Relaxed structures from a DFT study of interstitial H in amorphous In-Ga-Zn oxide (In:Ga:Zn = 2:1:1)

They can include metastable forms and reference structures, such as a clean host or a free molecule. Learned potentials proposed many of the starting structures, and made any amorphous part.

A periodic cell (Ga18HIn36O99Zn18, charge +1), relaxed in r2SCAN:
172
Lattice="12.9428 0 0 0 12.9428 0 0 0 12.9428" pbc="T T T"
O 3.312 5.8 0.029
O 9.157 4.071 0.142
O 8.746 11.638 0.052
O 1.853 2.666 0.236
O 7.016 8.894 0.181
In 12.44 9.352 0.516
O 2.432 12.544 0.485
O 10.073 1.001 0.636
O 10.055 8.758 0.669
Zn 5.51 10.081 0.736
In 3.637 1.342 0.798
O 12.246 2.951 0.914
In 1.37 6.364 0.933
In 5.003 4.941 1.021
Zn 7.062 7.163 0.963
Zn 8.504 9.933 0.958
O 3.67 9.532 1.266
O 11.226 11.277 1.278
O 6.059 11.767 1.415
Zn 2.608 11.187 1.821
Ga 8.73 4.594 1.914
O 12.578 7.683 1.873
Zn 9.387 12.346 1.939
In 7.111 2.06 2.029
Ga 0.896 2.885 1.96
O 10.809 5.171 2.023
In 10.466 7.24 2.042
O 5.497 6.862 2.085
O 0.814 10.304 2.081
In 10.799 2.088 2.211
O 6.756 4.222 2.163
O 1.06 4.723 2.322
O 8.422 6.449 2.274
O 5.085 1.713 2.359
Ga 12.349 11.528 2.689
O 2.373 2.032 2.784
O 8.99 2.959 2.771
O 2.311 7.063 2.822
O 7.807 0.286 2.924
O 3.96 4.721 2.859
O 8.412 10.6 2.865
In 4.145 8.212 2.982
Ga 6.726 11.575 3.106
O 0.307 0.074 3.186
In 0.941 8.639 3.305
O 10.525 0.323 3.433
Zn 12.142 4.659 3.37
O 12.403 2.722 3.494
O 5.483 9.794 3.466
O 3.062 12.096 3.462
Ga 2.303 5.309 3.553
In 6.072 5.609 3.713
In 4.207 2.895 3.817
Ga 1.986 0.554 3.855
O 11.609 10.465 3.978
O 10.307 7.778 4.056
Zn 8.68 6.868 4.512
In 9.554 9.948 4.543
O 2.783 9.227 4.586
In 8.803 0.761 4.713
O 12.889 5.748 4.706
O 4.932 7.117 4.748
O 5.945 12.11 4.712
In 12.102 0.966 4.835
Zn 6.202 8.673 4.935
In 4.145 10.955 4.853
O 7.787 5.308 5.001
O 2.531 4.481 5.143
O 7.233 2.142 5.236
O 5.33 4.269 5.219
O 0.206 8.568 5.162
Zn 11.671 7.262 5.261
O 8.048 8.573 5.253
Zn 5.766 0.897 5.498
O 1.242 1.308 5.453
O 3.986 1.679 5.459
Ga 12.396 10.297 5.739
O 8.636 11.766 5.723
O 10.356 1.65 5.8
Ga 7.026 3.843 5.912
O 12.5 12.152 6.077
In 4.052 5.811 6.28
Ga 2.04 8.652 6.255
O 5.479 9.871 6.323
Ga 0.592 5.646 6.433
O 10.72 9.811 6.389
O 3.053 11.905 6.41
In 2.43 2.793 6.497
O 2.097 6.783 6.529
H 8.382 8.252 6.689
Zn 1.295 12.591 6.662
Zn 10.153 11.527 7.041
O 12.043 6.689 7.092
O 0.789 9.818 7.132
In 7.02 11.046 7.105
O 5.907 12.922 7.425
O 0.872 4.161 7.533
Ga 9.979 1.688 7.584
O 5.318 6.973 7.574
O 8.566 7.895 7.63
O 3.632 4.218 7.675
O 6.887 4.344 7.714
O 3.201 9.005 7.736
Ga 4.013 12.823 7.682
Ga 4.995 8.803 7.827
O 2.72 1.238 7.979
O 8.176 1.832 8.027
Zn 12.651 8.328 7.952
O 10.435 0.032 8.202
O 10.455 3.301 8.261
In 7.228 6.417 8.277
O 8.722 10.818 8.354
Zn 5.198 3.684 8.665
Zn 10.723 6.439 8.782
O 6.3 9.563 8.838
Ga 6.833 0.922 8.852
O 0.016 1.655 8.941
Zn 8.584 3.681 8.864
Zn 2.214 4.855 8.873
Ga 9.253 9.136 8.871
O 10.976 8.52 9.026
In 2.126 10.326 8.968
O 3.887 11.588 8.992
In 12.246 3.678 9.204
O 9.005 5.629 9.241
O 0.426 11.541 9.31
O 5.435 1.923 9.432
Ga 1.774 1.507 9.533
O 12.29 5.703 9.639
O 0.86 8.597 9.596
In 11.883 0.051 9.699
Zn 9.076 12.202 9.843
O 6.694 6.832 10.244
O 1.544 3.211 10.348
In 12.278 9.916 10.305
O 7.286 12.791 10.264
O 2.47 5.92 10.388
O 4.731 4.286 10.506
O 10.698 11.235 10.536
O 7.81 3.406 10.709
O 8.726 8.869 10.658
O 10.064 0.751 10.809
O 2.369 0.447 10.852
In 0.563 6.887 10.865
In 6.555 9.06 10.887
In 4.184 12.131 10.938
In 4.756 6.286 11.035
O 11.352 3.326 11.219
O 4.548 8.293 11.167
O 2.575 10.729 11.171
In 8.076 5.443 11.313
In 5.885 2.557 11.44
O 11.804 8.311 11.652
O 12.718 0.368 11.753
In 2.819 4.105 11.78
Ga 9.98 8.145 11.807
O 5.675 10.836 11.755
Ga 1.344 12.155 11.916
In 9.256 2.246 11.966
In 0.111 2.374 12.009
O 4.988 0.65 12.144
O 9.78 6.364 12.106
O 0.063 10.803 12.128
In 3.028 9.054 12.255
O 0.211 5.427 12.432
In 10.807 12.299 12.414
In 6.896 12.516 12.485
O 6.395 5.777 12.601
O 1.322 8.054 12.635
In 11.184 4.811 12.767
O 7.339 1.688 12.88
O 4.477 3.187 12.91

A periodic cell (Ga18HIn36O99Zn18, charge +1), relaxed in HSE06:
172
Lattice="12.9428 0 0 0 12.9428 0 0 0 12.9428" pbc="T T T"
O 3.309 5.769 0.033
O 9.182 4.06 0.138
O 8.739 11.655 0.071
O 1.859 2.669 0.217
O 7.016 8.897 0.194
In 12.448 9.347 0.521
O 2.452 12.543 0.476
O 10.07 1.009 0.648
O 10.033 8.727 0.684
Zn 5.51 10.085 0.738
In 3.646 1.342 0.768
O 12.257 2.93 0.913
In 1.374 6.356 0.926
In 5.01 4.928 1.007
Zn 7.056 7.16 0.966
Zn 8.508 9.941 0.969
O 3.669 9.526 1.261
O 11.241 11.26 1.259
O 6.073 11.768 1.41
Zn 2.6 11.184 1.818
Ga 0.901 2.891 1.943
Ga 8.736 4.599 1.897
O 12.588 7.697 1.877
In 7.115 2.069 2.014
O 10.826 5.182 2.005
Zn 9.374 12.369 1.952
O 6.756 4.22 2.145
O 5.489 6.843 2.084
In 10.485 7.239 2.059
O 0.808 10.292 2.103
In 10.795 2.101 2.211
O 5.087 1.725 2.324
O 1.07 4.724 2.321
O 8.436 6.443 2.263
Ga 12.338 11.509 2.688
O 2.37 2.029 2.761
O 8.989 2.971 2.751
O 3.97 4.692 2.843
O 2.323 7.056 2.812
O 7.797 0.317 2.941
O 8.409 10.626 2.882
In 4.154 8.203 2.979
Ga 6.73 11.607 3.102
O 0.278 0.072 3.168
In 0.962 8.624 3.305
O 10.504 0.353 3.437
Zn 12.149 4.655 3.373
O 12.392 2.719 3.487
Ga 2.331 5.299 3.531
O 5.461 9.783 3.472
O 3.026 12.089 3.469
In 6.061 5.592 3.701
Ga 1.955 0.556 3.814
In 4.215 2.873 3.795
O 11.566 10.496 3.988
O 10.306 7.774 4.058
Zn 8.668 6.869 4.488
O 2.785 9.219 4.591
In 9.537 9.948 4.556
In 8.799 0.76 4.731
O 12.86 5.746 4.721
O 4.936 7.102 4.734
O 5.911 12.125 4.681
In 12.097 0.965 4.823
In 4.143 10.956 4.835
Zn 6.195 8.68 4.943
O 7.776 5.3 4.971
O 2.526 4.507 5.139
O 0.199 8.6 5.142
O 5.325 4.269 5.198
O 8.046 8.566 5.244
O 7.244 2.137 5.268
Zn 11.68 7.274 5.265
O 1.25 1.328 5.418
Zn 5.769 0.894 5.509
O 4.002 1.715 5.459
Ga 12.384 10.312 5.734
O 8.599 11.774 5.748
O 10.364 1.609 5.82
Ga 7.017 3.851 5.895
O 12.54 12.159 6.043
In 4.047 5.82 6.267
Ga 2.036 8.662 6.259
O 5.491 9.882 6.334
Ga 0.597 5.651 6.43
O 10.712 9.835 6.387
O 3.083 11.914 6.394
In 2.442 2.808 6.479
O 2.097 6.796 6.52
Zn 1.332 12.613 6.601
H 8.366 8.259 6.697
O 12.056 6.699 7.099
O 0.781 9.812 7.133
Zn 10.114 11.529 7.058
In 7.008 11.04 7.155
O 5.905 12.915 7.445
O 0.88 4.162 7.524
O 5.321 6.986 7.55
Ga 9.995 1.677 7.602
O 8.521 7.919 7.641
O 3.637 4.232 7.658
O 6.89 4.354 7.696
O 3.194 9.019 7.744
Ga 4.01 12.822 7.686
Ga 4.986 8.807 7.824
O 2.716 1.245 7.964
Zn 12.64 8.341 7.963
O 8.197 1.825 8.05
O 10.453 0.023 8.227
O 10.472 3.291 8.266
In 7.216 6.416 8.27
O 8.709 10.81 8.381
Zn 5.2 3.699 8.658
Zn 10.733 6.432 8.784
Ga 6.841 0.927 8.859
Zn 8.591 3.683 8.856
Zn 2.22 4.841 8.875
Ga 9.24 9.127 8.893
O 6.264 9.573 8.863
O 0.015 1.651 8.989
O 10.962 8.523 9.039
In 2.109 10.319 8.981
O 3.852 11.604 9
In 12.252 3.672 9.21
O 8.993 5.634 9.218
O 0.414 11.513 9.343
O 5.457 1.943 9.43
Ga 1.784 1.503 9.529
O 12.3 5.69 9.638
O 0.844 8.593 9.612
In 11.895 0.036 9.723
Zn 9.093 12.211 9.861
O 6.682 6.822 10.231
O 1.577 3.202 10.341
In 12.274 9.91 10.337
O 7.301 12.804 10.269
O 2.468 5.913 10.393
O 4.733 4.297 10.503
O 10.711 11.242 10.576
O 7.817 3.416 10.719
O 8.712 8.856 10.674
O 2.362 0.427 10.842
O 10.077 0.762 10.834
In 0.569 6.876 10.862
In 6.544 9.057 10.9
In 4.181 12.115 10.941
In 4.761 6.28 11.046
O 11.392 3.328 11.223
O 4.563 8.272 11.227
O 2.595 10.712 11.173
In 8.068 5.45 11.288
In 5.891 2.556 11.429
O 11.79 8.32 11.673
O 12.721 0.352 11.775
In 2.831 4.099 11.768
Ga 9.971 8.133 11.825
O 5.681 10.841 11.752
Ga 1.351 12.144 11.916
In 9.246 2.243 11.977
In 0.117 2.353 12.011
O 4.989 0.646 12.121
O 9.776 6.345 12.066
O 0.111 10.769 12.14
In 3.022 9.047 12.261
O 0.191 5.454 12.442
In 10.795 12.315 12.433
In 6.892 12.514 12.48
O 6.401 5.774 12.594
O 1.334 8.032 12.629
In 11.184 4.811 12.753
O 7.333 1.684 12.874
O 4.487 3.182 12.887

A periodic cell (Ga18HIn36O99Zn18, charge -1), relaxed in r2SCAN:
172
Lattice="12.9428 0 0 0 12.9428 0 0 0 12.9428" pbc="T T T"
O 8.741 11.62 0.038
O 9.127 3.996 0.146
O 1.804 2.669 0.223
O 7.042 8.888 0.161
O 2.407 12.524 0.45
O 10.08 0.975 0.626
In 12.356 9.282 0.552
O 10.003 8.693 0.708
Zn 5.489 10.056 0.661
In 3.583 1.36 0.776
Zn 6.995 7.103 0.781
O 12.213 2.974 0.923
In 1.393 6.288 0.878
In 4.931 4.902 1.011
Zn 8.502 9.927 0.956
O 3.658 9.544 1.253
O 11.21 11.257 1.298
O 6.078 11.719 1.393
Zn 2.612 11.189 1.802
Ga 0.892 2.898 1.942
Ga 8.726 4.545 1.896
Zn 9.385 12.357 1.931
In 7.077 2.033 1.988
O 5.472 6.836 1.977
O 12.402 7.723 2.016
O 10.706 5.184 2.079
O 0.831 10.29 2.072
In 10.803 2.084 2.194
O 6.744 4.177 2.155
O 8.274 6.385 2.18
In 10.276 7.253 2.242
O 5.06 1.691 2.348
O 0.972 4.741 2.307
O 2.375 2.032 2.744
O 3.777 4.66 2.718
Ga 12.389 11.525 2.663
O 8.98 2.914 2.796
O 2.29 7.08 2.764
O 8.44 10.617 2.839
O 7.799 0.289 2.913
In 4.163 8.207 2.905
Ga 6.735 11.555 3.092
O 0.325 0.086 3.159
In 0.923 8.626 3.302
O 10.556 0.345 3.42
Zn 12.109 4.687 3.368
O 3.081 12.102 3.447
O 12.399 2.745 3.492
Ga 2.233 5.329 3.526
O 5.47 9.819 3.476
In 6.491 5.82 3.587
Ga 2.006 0.572 3.824
In 4.265 2.977 3.781
O 11.692 10.476 3.988
O 10.102 7.808 4.277
In 9.626 10.05 4.517
In 8.851 0.917 4.644
O 5.017 7.131 4.567
O 2.8 9.166 4.631
O 0.031 5.789 4.664
In 12.149 0.991 4.831
O 6.034 12.098 4.761
In 4.133 10.95 4.853
O 5.518 4.396 4.958
Zn 6.143 8.668 5.003
O 2.628 4.573 5.117
O 7.277 2.23 5.246
O 7.929 5.562 5.185
Zn 11.685 7.289 5.212
O 0.246 8.559 5.191
O 1.306 1.381 5.399
Zn 5.807 0.952 5.526
O 4.078 1.851 5.495
O 7.918 9.152 5.473
O 8.817 11.921 5.614
Zn 8.709 7.319 5.677
O 10.422 1.702 5.795
Ga 12.482 10.334 5.768
Ga 7.102 3.973 5.875
In 4.256 5.774 6.071
O 12.621 12.186 6.071
Ga 2.056 8.603 6.3
Ga 0.554 5.596 6.448
O 10.799 9.842 6.374
O 5.378 9.936 6.359
O 3.079 11.961 6.375
In 2.433 2.902 6.542
In 7.155 11.01 6.651
Zn 1.367 12.779 6.706
O 2.09 6.721 6.769
O 12.016 6.668 7.038
Zn 10.175 11.503 7.047
O 5.596 7.072 7.149
O 0.823 9.786 7.17
O 0.743 4.022 7.356
O 5.937 12.895 7.373
Ga 10.017 1.671 7.576
O 3.684 4.377 7.597
O 8.904 7.54 7.629
O 6.834 4.34 7.689
Ga 4.065 12.791 7.683
Ga 5.038 8.762 7.802
O 3.226 8.93 7.79
Zn 12.61 8.29 7.949
O 2.71 1.212 7.953
O 8.198 1.794 8.006
O 8.652 10.743 8.217
O 10.411 12.941 8.2
O 10.485 3.254 8.302
In 7.238 6.426 8.307
Zn 5.146 3.651 8.626
Zn 2.805 5.937 8.617
Zn 10.55 6.416 8.652
Ga 9.197 9.053 8.745
Ga 6.84 0.869 8.806
O 12.94 1.545 8.807
Zn 8.561 3.599 8.852
O 6.406 9.231 8.859
O 10.981 8.6 8.999
In 2.102 10.284 8.977
O 3.876 11.545 8.983
In 12.347 3.678 9.138
H 4.222 6.721 9.121
O 8.929 5.469 9.309
O 5.423 1.876 9.369
O 0.413 11.491 9.386
Ga 1.715 1.444 9.506
O 12.077 5.691 9.595
O 0.833 8.54 9.61
In 11.858 0.018 9.696
Zn 9.046 12.11 9.784
O 7.293 12.764 10.24
O 6.731 6.775 10.285
In 12.227 9.868 10.31
O 1.338 3.06 10.406
O 2.164 5.811 10.393
O 4.643 4.213 10.47
O 10.663 11.206 10.526
O 8.734 8.842 10.601
O 7.756 3.297 10.704
O 2.338 0.365 10.806
O 10.042 0.69 10.792
In 0.366 6.823 10.842
In 4.758 6.257 10.948
In 6.571 8.997 10.905
In 4.153 12.084 10.939
O 11.278 3.294 11.23
O 2.564 10.654 11.177
In 8.046 5.332 11.302
In 5.831 2.514 11.407
O 4.637 8.219 11.507
In 2.737 4.083 11.624
O 11.727 8.267 11.661
O 5.689 10.822 11.711
O 12.69 0.321 11.756
Ga 9.904 8.097 11.821
In 9.253 2.198 11.924
Ga 1.302 12.091 11.888
In 0.034 2.339 12.02
O 4.959 0.614 12.129
O 9.679 6.328 12.145
O 0.02 10.736 12.154
In 2.945 8.966 12.277
In 10.784 12.253 12.402
In 6.892 12.492 12.45
O 0.087 5.444 12.461
O 6.341 5.638 12.556
O 1.218 8.035 12.71
In 11.104 4.801 12.768
O 7.325 1.64 12.864
O 4.424 3.153 12.864
O 3.258 5.745 12.884

A periodic cell (Ga18HIn36O99Zn18, charge -1), relaxed in HSE06:
172
Lattice="12.9428 0 0 0 12.9428 0 0 0 12.9428" pbc="T T T"
O 9.152 3.986 0.14
O 8.732 11.637 0.051
O 1.815 2.674 0.21
O 7.037 8.893 0.175
O 2.426 12.523 0.442
O 10.079 0.986 0.634
In 12.373 9.271 0.555
O 9.98 8.669 0.718
Zn 5.49 10.066 0.676
In 3.591 1.364 0.754
Zn 6.99 7.104 0.788
O 12.229 2.961 0.917
In 1.416 6.268 0.859
In 4.948 4.89 0.987
Zn 8.506 9.937 0.962
O 3.66 9.536 1.256
O 11.22 11.253 1.282
O 6.088 11.729 1.398
Zn 2.61 11.187 1.803
Ga 0.901 2.903 1.928
Ga 8.741 4.552 1.879
Zn 9.381 12.376 1.94
In 7.088 2.043 1.97
O 5.467 6.817 1.98
O 12.389 7.755 2.033
O 6.752 4.175 2.135
O 10.715 5.198 2.065
O 0.832 10.279 2.095
In 10.806 2.099 2.188
O 8.281 6.377 2.18
O 5.071 1.699 2.318
O 0.992 4.744 2.309
In 10.279 7.253 2.253
O 2.377 2.026 2.721
O 3.804 4.627 2.695
Ga 12.388 11.51 2.657
O 8.987 2.929 2.778
O 2.303 7.072 2.753
O 8.44 10.645 2.849
O 7.795 0.321 2.927
In 4.172 8.195 2.906
O 0.311 0.08 3.145
Ga 6.747 11.592 3.092
In 0.939 8.606 3.301
O 10.543 0.379 3.419
Zn 12.116 4.683 3.369
O 12.397 2.741 3.479
Ga 2.285 5.317 3.494
O 5.441 9.813 3.477
O 3.063 12.096 3.456
In 6.494 5.803 3.572
Ga 1.989 0.573 3.794
In 4.285 2.957 3.761
O 11.658 10.513 3.994
O 10.092 7.822 4.274
In 9.62 10.058 4.52
O 5.037 7.119 4.561
O 2.803 9.15 4.643
In 8.858 0.924 4.655
O 12.914 5.791 4.688
In 12.149 0.989 4.814
In 4.13 10.943 4.844
O 6.025 12.096 4.756
O 5.525 4.39 4.938
Zn 6.13 8.684 4.997
O 2.638 4.609 5.107
O 7.916 5.57 5.174
Zn 11.681 7.311 5.216
O 0.238 8.589 5.172
O 7.293 2.229 5.267
O 1.312 1.399 5.369
Zn 5.809 0.954 5.541
O 4.088 1.883 5.489
O 7.912 9.167 5.457
O 8.8 11.93 5.621
Zn 8.701 7.332 5.676
O 10.435 1.668 5.812
Ga 12.476 10.351 5.758
Ga 7.104 3.979 5.864
O 12.654 12.195 6.04
In 4.274 5.766 6.059
Ga 2.047 8.607 6.309
O 5.383 9.938 6.371
O 10.801 9.858 6.371
O 3.105 11.971 6.357
In 2.435 2.921 6.521
Ga 0.527 5.61 6.456
In 7.153 11.008 6.636
Zn 1.398 12.797 6.661
O 2.059 6.732 6.781
O 11.997 6.688 7.051
Zn 10.142 11.495 7.063
O 5.571 7.065 7.165
O 0.812 9.785 7.17
O 0.746 4.027 7.346
O 5.929 12.899 7.383
Ga 10.031 1.653 7.591
O 3.686 4.386 7.579
O 8.861 7.556 7.633
O 6.836 4.345 7.673
Ga 4.06 12.784 7.688
Ga 5.025 8.762 7.81
O 3.215 8.943 7.798
O 2.705 1.218 7.94
O 8.215 1.779 8.024
Zn 12.577 8.32 7.953
O 8.625 10.732 8.222
O 10.425 12.925 8.222
O 10.5 3.236 8.306
In 7.226 6.419 8.301
Zn 5.147 3.662 8.62
Zn 2.789 5.936 8.61
Zn 10.555 6.411 8.661
Ga 6.844 0.867 8.81
O 12.933 1.541 8.848
Ga 9.167 9.045 8.767
Zn 8.574 3.591 8.851
O 6.364 9.221 8.898
O 10.953 8.604 9.02
In 2.081 10.272 8.992
O 3.838 11.558 8.992
In 12.351 3.667 9.143
H 4.212 6.737 9.141
O 8.924 5.467 9.289
O 5.445 1.892 9.371
O 0.395 11.466 9.41
Ga 1.72 1.434 9.502
O 12.086 5.673 9.596
O 0.804 8.538 9.621
In 11.864 0.005 9.72
Zn 9.056 12.116 9.796
O 7.302 12.771 10.244
O 6.733 6.76 10.273
In 12.213 9.862 10.337
O 1.359 3.041 10.413
O 2.145 5.798 10.39
O 4.647 4.223 10.467
O 8.717 8.835 10.623
O 10.668 11.212 10.561
O 7.766 3.302 10.716
O 2.326 0.341 10.796
O 10.054 0.697 10.811
In 0.362 6.814 10.836
In 4.772 6.257 10.933
In 6.556 8.993 10.927
In 4.143 12.068 10.945
O 11.311 3.289 11.234
O 2.577 10.631 11.18
In 8.046 5.335 11.281
In 5.841 2.506 11.397
O 4.643 8.195 11.545
In 2.753 4.078 11.602
O 11.721 8.269 11.68
O 5.684 10.825 11.717
O 12.691 0.309 11.776
Ga 9.898 8.087 11.835
In 9.251 2.195 11.932
Ga 1.304 12.079 11.893
In 0.048 2.323 12.018
O 4.958 0.608 12.108
O 9.682 6.311 12.11
O 0.052 10.709 12.165
In 2.953 8.96 12.288
In 10.771 12.268 12.417
In 6.885 12.49 12.446
O 0.067 5.478 12.474
O 6.354 5.642 12.548
O 1.239 8.021 12.723
O 4.44 3.145 12.841
In 11.107 4.796 12.752
O 7.324 1.633 12.857
O 3.261 5.711 12.882

A periodic cell (Ga18HIn36O99Zn18, charge -1), relaxed in r2SCAN:
172
Lattice="12.9428 0 0 0 12.9428 0 0 0 12.9428" pbc="T T T"
O 8.762 11.652 0.035
O 9.195 4.029 0.125
O 6.998 8.918 0.114
O 1.853 2.687 0.218
In 12.407 9.294 0.529
O 2.437 12.52 0.476
O 10.116 0.993 0.652
O 9.974 8.701 0.683
Zn 5.485 10.112 0.686
In 3.62 1.356 0.794
O 12.233 2.979 0.917
In 1.498 6.288 0.912
Zn 6.953 7.182 0.857
Zn 8.488 9.95 0.922
In 4.937 4.916 1.093
O 3.672 9.499 1.188
O 11.222 11.254 1.298
O 6.051 11.835 1.302
Zn 2.612 11.117 1.777
Ga 0.921 2.906 1.947
Ga 8.791 4.583 1.868
Zn 9.396 12.407 1.916
In 7.077 2.102 1.999
O 12.381 7.737 1.993
O 6.787 4.225 2.115
O 10.742 5.242 2.062
O 5.453 6.843 2.096
O 0.83 10.231 2.104
In 10.826 2.104 2.23
O 8.302 6.415 2.167
O 0.995 4.739 2.261
In 10.289 7.319 2.28
O 5.059 1.763 2.364
O 2.354 1.961 2.726
O 3.7 4.709 2.736
Ga 12.415 11.487 2.658
O 9.007 2.971 2.779
O 2.268 7.096 2.768
O 8.343 10.655 2.829
O 7.834 0.374 2.9
In 4.124 8.19 3.01
Ga 6.699 11.768 2.993
O 0.272 0.074 3.178
Zn 12.159 4.745 3.322
O 5.341 9.925 3.255
In 0.838 8.548 3.377
O 3 12.04 3.429
O 10.515 0.365 3.462
O 12.411 2.772 3.512
In 6.625 5.799 3.609
Ga 2.117 5.333 3.677
Ga 1.966 0.526 3.829
In 4.167 3.002 3.826
O 11.7 10.465 3.996
O 9.975 7.945 4.252
In 9.594 10.197 4.505
O 0.339 5.721 4.563
O 5.76 7.45 4.642
O 2.809 9.087 4.628
Zn 6.506 9.277 4.571
O 5.945 12.156 4.622
In 8.843 0.931 4.712
In 4.103 10.982 4.839
In 12.125 0.999 4.856
O 5.501 4.476 4.946
O 2.563 4.093 4.987
O 7.272 2.252 5.247
O 7.995 5.521 5.255
O 0.17 8.51 5.295
Zn 5.835 0.925 5.495
O 1.267 1.177 5.476
O 4.134 1.802 5.53
H 5.743 7.318 5.64
O 8.026 9.27 5.625
Zn 8.605 7.348 5.661
Zn 11.285 7.843 5.683
O 8.795 11.954 5.705
O 10.428 1.779 5.82
Ga 12.489 10.334 5.78
Ga 7.056 3.98 5.897
In 3.978 5.719 5.984
O 12.334 12.192 6.148
O 5.42 9.973 6.223
Ga 1.997 8.577 6.326
O 10.802 9.765 6.344
O 3.127 12.073 6.335
Ga 0.238 5.572 6.37
In 2.406 2.722 6.539
Zn 1.26 12.354 6.655
O 11.535 6.345 6.834
O 1.099 10.179 6.904
In 7.191 10.893 6.991
Zn 10.285 11.578 7.015
O 1.358 6.902 7.183
O 5.523 7.044 7.185
O 6 12.866 7.383
O 0.783 4.159 7.464
Ga 10.058 1.754 7.605
O 3.587 4.328 7.593
O 8.914 7.526 7.637
Ga 5.04 8.807 7.644
O 6.796 4.33 7.712
Ga 4.093 12.874 7.654
O 3.23 8.854 7.774
O 8.232 1.832 8.014
O 2.879 1.34 8.075
O 10.429 0.074 8.24
O 10.493 3.37 8.321
In 7.219 6.408 8.268
Zn 12.735 7.61 8.274
O 8.865 10.721 8.292
Zn 2.197 5.411 8.492
Zn 10.449 6.111 8.488
Zn 5.081 3.649 8.599
Ga 9.393 8.998 8.73
O 6.389 9.453 8.699
Ga 6.874 0.883 8.789
O 0.04 1.62 8.852
Zn 8.481 3.588 8.882
O 11.186 8.64 8.887
In 2.165 10.297 8.934
O 3.899 11.589 8.934
In 12.355 3.719 9.202
O 8.869 5.454 9.331
O 0.456 11.533 9.279
O 5.487 1.908 9.379
O 12.271 5.884 9.437
Ga 1.77 1.497 9.522
In 11.92 0.053 9.697
O 0.945 8.599 9.655
Zn 9.136 12.153 9.782
O 6.641 6.826 10.219
In 12.297 9.903 10.242
O 7.362 12.772 10.21
O 2.395 5.91 10.312
O 1.407 3.15 10.396
O 4.693 4.272 10.453
O 8.779 8.793 10.545
O 10.741 11.249 10.541
O 2.36 0.425 10.84
O 10.101 0.753 10.829
O 7.769 3.346 10.755
In 6.569 9.048 10.784
In 0.531 6.889 10.931
In 4.178 12.128 10.89
In 4.73 6.272 11.051
O 4.539 8.293 11.137
O 2.587 10.722 11.143
O 11.405 3.403 11.188
In 8.03 5.393 11.334
In 5.858 2.544 11.407
In 2.811 4.081 11.646
O 11.773 8.305 11.639
O 5.706 10.837 11.661
O 12.731 0.349 11.764
Ga 9.95 8.105 11.809
Ga 1.35 12.123 11.912
In 9.251 2.213 11.967
In 0.093 2.366 12.021
O 4.981 0.648 12.096
O 9.752 6.322 12.068
O 0.076 10.754 12.136
In 2.985 9.021 12.205
O 0.2 5.446 12.439
In 10.833 12.278 12.413
In 6.919 12.519 12.389
O 6.33 5.736 12.586
O 1.29 8.027 12.704
In 11.181 4.844 12.785
O 7.341 1.663 12.877
O 4.466 3.188 12.873
O 3.342 5.789 12.85
